Relaxed crystal structures

NbCr2 (Fd-3m), relaxed in r2SCAN:
{"group": "Fd-3m", "origin": 2, "cell": {"a": 6.914}, "sites": [["Nb", "8a", 0.125, 0.125, 0.125], ["Cr", "16d", 0.5, 0.5, 0.5]]}

CrNbO (P4/nmm), relaxed in r2SCAN:
{"group": "P4/nmm", "origin": 2, "cell": {"a": 3.069, "c": 7.496}, "sites": [["Nb", "2c", 0.25, 0.25, 0.6829], ["Cr", "2c", 0.25, 0.25, 0.0929], ["O", "2c", 0.25, 0.25, 0.3694]]}

CrNbN (P4/nmm), relaxed in PBEsol:
{"group": "P4/nmm", "origin": 2, "cell": {"a": 2.999, "c": 7.269}, "sites": [["Nb", "2c", 0.25, 0.25, 0.6743], ["Cr", "2c", 0.25, 0.25, 0.0858], ["N", "2c", 0.25, 0.25, 0.3606]]}

NbCr4N (P4/nmm), relaxed in r2SCAN:
{"group": "P4/nmm", "origin": 2, "cell": {"a": 3.007, "c": 16.289}, "sites": [["Nb", "2c", 0.25, 0.25, 0.5799], ["Cr", "2c", 0.25, 0.25, 0.3127], ["Cr", "2c", 0.25, 0.25, 0.7732], ["Cr", "2c", 0.25, 0.25, 0.1356], ["Cr", "2c", 0.25, 0.25, 0.9546], ["N", "2c", 0.25, 0.25, 0.4381]]}

LaNb7Cr16 (P-43m), relaxed in r2SCAN:
{"group": "P-43m", "cell": {"a": 7.108}, "sites": [["La", "1a", 0, 0, 0], ["Nb", "3c", 0, 0.5, 0.5], ["Nb", "4e", 0.2575, 0.2575, 0.2575], ["Cr", "4e", 0.6213, 0.6213, 0.6213], ["Cr", "12i", 0.1318, 0.1318, 0.6145]]}
